Relaxed crystal structures

Sc2GeCl2 (R-3m), relaxed in rev-vdW-DF2:
{"group": "R-3m", "cell": {"a": 3.746, "c": 27.399}, "sites": [["Sc", "6c", 0, 0, 0.3909], ["Ge", "3a", 0, 0, 0], ["Cl", "6c", 0, 0, 0.2208]]}

Pb2TeI2 (R-3m), relaxed in rev-vdW-DF2:
{"group": "R-3m", "cell": {"a": 4.59, "c": 32.359}, "sites": [["Pb", "6c", 0, 0, 0.3921], ["Te", "3a", 0, 0, 0], ["I", "6c", 0, 0, 0.2162]]}

Pb2TeBr2 (R-3m), relaxed in rev-vdW-DF2:
{"group": "R-3m", "cell": {"a": 4.519, "c": 29.82}, "sites": [["Pb", "6c", 0, 0, 0.3987], ["Te", "3a", 0, 0, 0], ["Br", "6c", 0, 0, 0.2139]]}

Ca2TeI2 (R-3m), relaxed in rev-vdW-DF2:
{"group": "R-3m", "cell": {"a": 4.466, "c": 31.809}, "sites": [["Ca", "6c", 0, 0, 0.3913], ["Te", "3a", 0, 0, 0], ["I", "6c", 0, 0, 0.22]]}

Ca2PoBr2 (R-3m), relaxed in rev-vdW-DF2:
{"group": "R-3m", "cell": {"a": 4.409, "c": 29.643}, "sites": [["Ca", "6c", 0, 0, 0.3994], ["Po", "3a", 0, 0, 0], ["Br", "6c", 0, 0, 0.2183]]}

Ba2PoI2 (R-3m), relaxed in rev-vdW-DF2:
{"group": "R-3m", "cell": {"a": 5.068, "c": 32.765}, "sites": [["Ba", "6c", 0, 0, 0.3963], ["Po", "3a", 0, 0, 0], ["I", "6c", 0, 0, 0.2155]]}

Ca2PoCl2 (R-3m), relaxed in rev-vdW-DF2:
{"group": "R-3m", "cell": {"a": 4.325, "c": 28.043}, "sites": [["Ca", "6c", 0, 0, 0.4044], ["Po", "3a", 0, 0, 0], ["Cl", "6c", 0, 0, 0.2177]]}

Ca2PoI2 (R-3m), relaxed in rev-vdW-DF2:
{"group": "R-3m", "cell": {"a": 4.524, "c": 31.985}, "sites": [["Ca", "6c", 0, 0, 0.393], ["Po", "3a", 0, 0, 0], ["I", "6c", 0, 0, 0.2194]]}

Pb2PoBr2 (R-3m), relaxed in rev-vdW-DF2:
{"group": "R-3m", "cell": {"a": 4.579, "c": 29.816}, "sites": [["Pb", "6c", 0, 0, 0.4008], ["Po", "3a", 0, 0, 0], ["Br", "6c", 0, 0, 0.2133]]}

Pb2TeBr2 (R-3m), relaxed in vdW-DF-cx:
{"group": "R-3m", "cell": {"a": 4.476, "c": 30.038}, "sites": [["Pb", "6c", 0, 0, 0.3979], ["Te", "3a", 0, 0, 0], ["Br", "6c", 0, 0, 0.215]]}

Mg2TeBr2 (R-3m), relaxed in vdW-DF-cx:
{"group": "R-3m", "cell": {"a": 4.024, "c": 28.98}, "sites": [["Mg", "6c", 0, 0, 0.3945], ["Te", "3a", 0, 0, 0], ["Br", "6c", 0, 0, 0.2226]]}
